Relaxed structures: Pbca HfO2(001) on Fm-3m Cs2ZrCl6(100)

2 cells of HfO2(001) on 2 of Cs2ZrCl6(100), with [100] along [001]; the film is strained by +3.5% and +2.4% in the plane and −1.9% along its normal. The learned potential PET-MAD placed the film on the substrate, for up to three pairs of terminations. DFT then relaxed up to 6 Å on each side of the interface, with the rest of the substrate held and the rest of the film rigid, and the same atoms of each slab alone.

The interface (48 Cl, 16 Cs, 56 Hf, 112 O and 8 Zr atoms), relaxed in r2SCAN+rVV10:
240
Lattice="7.2954 7.2954 0 -7.2954 7.2954 0 0 0 53.76" pbc="T T F"
Cl 3.64 3.64 6.688
Cl 3.64 10.936 6.688
Cs -3.661 7.294 6.928
Cs 3.635 7.294 6.928
Zr -3.645 3.646 9.182
Cl -1.909 5.397 9.198
Cl 1.902 5.39 9.206
Cl 5.387 5.397 9.198
Cl -5.385 9.187 9.212
Cl -1.909 9.186 9.201
Cl 1.91 9.187 9.212
Cl 5.386 9.186 9.201
Zr -3.645 10.941 9.182
Cl 1.902 12.685 9.206
Cl -3.642 3.646 11.659
Cl -3.642 10.942 11.659
Cs 0.006 3.647 11.786
Cs -3.646 7.293 11.841
Cs 3.65 7.293 11.841
Cs 0.006 10.942 11.786
Cl -0.002 7.291 11.945
Cl -0.002 14.587 11.945
Zr 0 0 14.42
Cl -1.75 1.75 14.42
Cl 1.75 1.75 14.42
Cl -5.546 5.546 14.42
Cl -1.75 5.546 14.42
Cl 1.75 5.546 14.42
Cl 5.546 5.546 14.42
Zr 0 7.295 14.42
Cl -1.75 9.045 14.42
Cl 1.75 9.045 14.42
Cl 0 0 16.894
Cl 0 7.295 16.894
Cs 0 3.648 16.999
Cs -3.648 7.295 16.999
Cs 3.648 7.295 16.999
Cs 0 10.943 16.999
Cl -3.648 3.648 17.104
Cl 3.648 3.648 17.104
Cl -1.898 1.898 19.578
Cl 1.898 1.898 19.578
Zr -3.648 3.648 19.578
Zr 3.648 3.648 19.578
Cl -5.398 5.397 19.578
Cl -1.898 5.397 19.578
Cl 1.898 5.397 19.578
Cl 5.397 5.397 19.578
Cl -1.898 9.193 19.578
Cl 1.898 9.193 19.578
Cl 3.631 3.64 22.058
Cl -3.642 3.671 22.056
Cs 0.002 10.935 22.147
Cs 0.007 3.69 22.203
Cs 3.599 7.3 22.181
Cl -0.003 0.03 22.267
Cs -3.626 7.305 22.289
Cl -0.009 7.268 22.517
Cl 5.491 5.513 24.589
Cl 5.493 9.082 24.642
Zr 7.187 7.288 24.734
Cl 1.791 9.158 24.733
Cl 1.681 1.712 24.832
Cl -5.598 5.599 24.771
Cl -1.715 9.1 24.906
Cl 1.765 5.616 25.003
Zr 0.085 7.412 25
Cl -1.714 5.718 25.14
Cs -0.068 3.52 27.028
Cs -0.013 11.072 27.015
Cl 6.89 7.228 27.23
Cl 0.346 7.705 27.538
O 0.077 5.205 29.593
O -5.493 7.004 29.613
O 3.81 9.088 29.57
O -1.842 10.657 29.551
O -0.035 1.992 29.82
O 3.563 5.562 29.795
O -2.13 7.163 29.832
O 1.521 10.853 29.776
Hf 1.76 5.291 30.598
Hf -1.816 8.981 30.576
Hf 5.452 8.951 30.605
Hf 1.825 12.641 30.626
Hf 2.092 9.198 30.681
Hf -2.088 12.347 30.716
Hf -1.587 5.534 30.753
Hf -5.706 8.682 30.756
O 2.23 3.423 31.216
O -3.592 4.884 31.217
O 5.875 7.061 31.197
O 0.047 8.555 31.217
O -1.652 3.422 31.807
O 1.992 7.083 31.762
O -3.603 8.768 31.778
O 0.04 12.419 31.792
O 3.799 8.907 32.034
O -1.807 10.613 32.028
O 0.157 5.285 32.056
O -5.449 6.961 32.074
O 0.381 1.693 32.449
O 4.036 5.353 32.438
O 1.77 10.379 32.41
O -1.876 6.726 32.463
Hf 0.149 7.175 32.963
Hf -3.685 10.62 32.972
Hf 3.788 10.793 32.979
Hf -0.049 14.263 32.981
Hf -0.064 3.57 33.32
Hf -3.736 7.176 33.316
Hf 3.58 7.212 33.302
Hf -0.096 10.824 33.301
O 1.911 4.127 33.843
O -4.31 5.202 33.843
O 5.549 7.775 33.842
O -0.664 8.86 33.844
O 1.717 7.322 34.343
O -3.851 9.044 34.348
O -1.932 3.672 34.358
O -0.206 12.688 34.352
O -0.149 5.549 34.542
O -5.74 7.265 34.549
O 3.494 9.203 34.535
O -2.085 10.914 34.535
O 0.125 2.371 35.066
O 3.773 6.019 35.066
O -2.553 6.985 35.065
O 1.095 10.633 35.065
Hf 1.748 5.399 35.553
Hf -1.93 9.016 35.554
Hf 5.396 9.046 35.553
Hf 1.718 12.663 35.554
Hf -1.799 5.244 35.902
Hf -5.424 8.916 35.902
Hf 1.848 8.892 35.902
Hf -1.777 12.564 35.902
O 2.499 3.652 36.387
O -3.827 4.622 36.389
O 6.147 7.3 36.387
O -0.179 8.27 36.389
O 0.122 5.171 36.958
O -5.352 6.997 36.959
O 3.77 8.819 36.958
O -1.704 10.645 36.959
O -1.702 3.348 37.055
O 1.946 6.996 37.055
O -3.528 8.821 37.053
O 0.12 12.468 37.053
O 0.674 1.829 37.625
O 4.322 5.476 37.625
O -2.003 6.447 37.623
O 1.645 10.095 37.623
Hf 0.025 7.067 38.111
Hf -3.6 10.737 38.111
Hf 3.673 10.715 38.111
Hf 0.048 14.385 38.111
Hf -0.075 3.574 38.458
Hf -3.755 7.191 38.457
Hf 3.572 7.221 38.458
Hf -0.107 10.839 38.457
O 1.95 4.196 38.945
O -4.378 5.163 38.945
O 5.598 7.844 38.945
O -0.731 8.81 38.945
O -1.999 3.645 39.515
O 1.648 7.293 39.515
O -3.827 9.108 39.513
O -0.179 12.756 39.513
O -0.174 5.469 39.61
O -5.652 7.285 39.612
O 3.473 9.116 39.61
O -2.004 10.932 39.612
O 0.125 2.371 40.18
O 3.773 6.019 40.18
O -2.553 6.985 40.179
O 1.095 10.633 40.179
Hf 1.748 5.399 40.667
Hf -1.93 9.016 40.668
Hf 5.396 9.046 40.667
Hf 1.718 12.663 40.668
Hf -1.799 5.244 41.016
Hf -5.424 8.916 41.015
Hf 1.848 8.892 41.016
Hf -1.777 12.564 41.015
O 2.499 3.652 41.501
O -3.827 4.622 41.502
O 6.147 7.3 41.501
O -0.179 8.27 41.502
O 0.103 5.1 42.032
O -5.279 7.014 42.032
O 3.751 8.748 42.032
O -1.632 10.662 42.032
O -1.764 3.328 42.22
O 1.883 6.976 42.22
O -3.509 8.881 42.218
O 0.139 12.529 42.218
O 0.59 1.781 42.72
O 4.238 5.429 42.72
O -1.956 6.53 42.72
O 1.691 10.178 42.72
Hf -3.598 10.75 43.25
Hf 0.05 14.398 43.25
Hf 0.016 7.067 43.251
Hf 3.664 10.715 43.251
Hf -0.199 3.471 43.611
Hf 3.449 7.119 43.611
Hf -3.648 7.317 43.61
Hf -0.001 10.965 43.61
O 1.822 3.891 44.14
O -4.068 5.297 44.14
O 5.47 7.539 44.14
O -0.42 8.945 44.14
O -0.205 5.37 44.519
O -5.547 7.323 44.517
O 3.443 9.017 44.519
O -1.899 10.97 44.517
O -2.044 3.559 44.798
O 1.604 7.206 44.798
O -3.734 9.162 44.795
O -0.086 12.809 44.795
O -0.107 2.086 45.368
O 3.541 5.734 45.368
O -2.263 7.226 45.37
O 1.384 10.874 45.37
Hf 1.511 5.082 45.839
Hf -5.261 5.606 45.837
Hf 5.159 8.73 45.839
Hf -1.613 9.254 45.837
Hf -1.834 5.341 45.973
Hf -5.519 8.95 45.971
Hf 1.814 8.989 45.973
Hf -1.871 12.598 45.971
O 2.049 3.451 46.793
O -3.631 5.069 46.794
O 5.697 7.099 46.793
O 0.017 8.717 46.794
O -0.166 5.303 46.996
O -5.484 7.282 46.996
O 3.482 8.951 46.996
O -1.836 10.93 46.996

The strained slab of Pbca HfO2(001) alone (56 Hf and 112 O atoms), relaxed in r2SCAN+rVV10:
168
Lattice="7.2954 7.2954 0 -7.2954 7.2954 0 0 0 30.72" pbc="T T F"
O 0.117 5.377 6.657
O -5.545 7.01 6.658
O 3.765 9.024 6.657
O -1.897 10.658 6.658
O -0.078 1.954 6.871
O 3.569 5.601 6.871
O -2.121 7.206 6.871
O 1.526 10.854 6.871
Hf 1.774 5.319 7.683
Hf -1.839 9.001 7.684
Hf 5.422 8.967 7.683
Hf 1.809 12.648 7.684
Hf -1.571 5.575 7.804
Hf -5.743 8.698 7.804
Hf 2.077 9.223 7.804
Hf -2.095 12.346 7.804
O 2.203 3.432 8.286
O -3.599 4.924 8.285
O 5.851 7.079 8.286
O 0.049 8.572 8.285
O -1.659 3.456 8.86
O 1.989 7.104 8.86
O -3.624 8.787 8.86
O 0.023 12.434 8.86
O 0.147 5.296 9.13
O -5.464 6.98 9.13
O 3.795 8.944 9.13
O -1.816 10.628 9.13
O 0.361 1.714 9.512
O 4.008 5.361 9.512
O -1.881 6.768 9.511
O 1.767 10.415 9.511
Hf -3.506 3.539 10.047
Hf 0.142 7.187 10.047
Hf -3.707 10.634 10.046
Hf -0.06 14.282 10.046
Hf -0.072 3.586 10.387
Hf -3.753 7.2 10.387
Hf 3.576 7.234 10.387
Hf -0.105 10.848 10.387
O 1.897 4.142 10.923
O -4.311 5.23 10.922
O 5.545 7.79 10.923
O -0.664 8.878 10.922
O -1.936 3.694 11.426
O 1.711 7.341 11.426
O -3.858 9.065 11.427
O -0.21 12.713 11.427
O -0.158 5.575 11.617
O -5.739 7.288 11.619
O 3.489 9.223 11.617
O -2.091 10.936 11.619
O 0.119 2.392 12.143
O 3.767 6.039 12.143
O -2.559 7.006 12.142
O 1.089 10.654 12.142
Hf 1.742 5.419 12.63
Hf -1.937 9.036 12.631
Hf 5.389 9.067 12.63
Hf 1.711 12.684 12.631
Hf -1.806 5.265 12.979
Hf -5.431 8.937 12.978
Hf 1.842 8.913 12.979
Hf -1.783 12.585 12.978
O 2.492 3.673 13.464
O -3.833 4.643 13.465
O 6.14 7.321 13.464
O -0.186 8.29 13.465
O 0.116 5.192 14.034
O -5.358 7.018 14.036
O 3.764 8.839 14.034
O -1.711 10.666 14.036
O -1.708 3.369 14.132
O 1.939 7.017 14.132
O -3.534 8.841 14.13
O 0.113 12.489 14.13
O 0.668 1.849 14.701
O 4.316 5.497 14.701
O -2.009 6.468 14.7
O 1.639 10.116 14.7
Hf 0.019 7.088 15.188
Hf 3.666 10.736 15.188
Hf -3.606 10.758 15.188
Hf 0.042 14.406 15.188
Hf -0.082 3.595 15.534
Hf -3.761 7.212 15.534
Hf 3.566 7.242 15.534
Hf -0.113 10.86 15.534
O 1.943 4.217 16.021
O -4.385 5.183 16.021
O 5.591 7.865 16.021
O -0.737 8.831 16.021
O -2.006 3.666 16.592
O 1.642 7.313 16.592
O -3.834 9.129 16.589
O -0.186 12.777 16.589
O -0.181 5.49 16.687
O -5.658 7.305 16.689
O 3.467 9.137 16.687
O -2.011 10.953 16.689
O 0.119 2.392 17.256
O 3.767 6.039 17.256
O -2.559 7.006 17.256
O 1.089 10.654 17.256
Hf 1.742 5.419 17.744
Hf -1.937 9.036 17.745
Hf 5.389 9.067 17.744
Hf 1.711 12.684 17.745
Hf -1.806 5.265 18.093
Hf -5.431 8.937 18.092
Hf 1.842 8.913 18.093
Hf -1.783 12.585 18.092
O 2.492 3.673 18.578
O -3.833 4.643 18.579
O 6.14 7.321 18.578
O -0.186 8.29 18.579
O 0.096 5.121 19.109
O -5.286 7.035 19.109
O 3.744 8.769 19.109
O -1.638 10.682 19.109
O -1.771 3.349 19.297
O 1.877 6.996 19.297
O -3.515 8.902 19.294
O 0.133 12.55 19.294
O 0.584 1.802 19.797
O 4.232 5.45 19.797
O -1.963 6.551 19.797
O 1.685 10.198 19.797
Hf 0.01 7.088 20.328
Hf 3.657 10.736 20.328
Hf -3.605 10.771 20.327
Hf 0.043 14.419 20.327
Hf -0.205 3.492 20.687
Hf 3.442 7.14 20.687
Hf -3.655 7.338 20.687
Hf -0.007 10.985 20.687
O 1.816 3.912 21.216
O -4.074 5.318 21.216
O 5.464 7.56 21.216
O -0.426 8.966 21.216
O -0.211 5.39 21.596
O -5.553 7.344 21.593
O 3.436 9.038 21.596
O -1.906 10.991 21.593
O -2.05 3.579 21.874
O 1.597 7.227 21.874
O -3.741 9.182 21.872
O -0.093 12.83 21.872
O -0.113 2.107 22.445
O 3.534 5.754 22.445
O -2.27 7.247 22.446
O 1.378 10.895 22.446
Hf 1.505 5.103 22.916
Hf -5.267 5.627 22.914
Hf 5.152 8.751 22.916
Hf -1.62 9.274 22.914
Hf -1.84 5.362 23.05
Hf -5.525 8.971 23.048
Hf 1.807 9.01 23.05
Hf -1.877 12.619 23.048
O 2.043 3.472 23.87
O -3.637 5.09 23.87
O 5.69 7.119 23.87
O 0.01 8.738 23.87
O -0.172 5.324 24.072
O -5.49 7.303 24.073
O 3.475 8.971 24.072
O -1.842 10.95 24.073
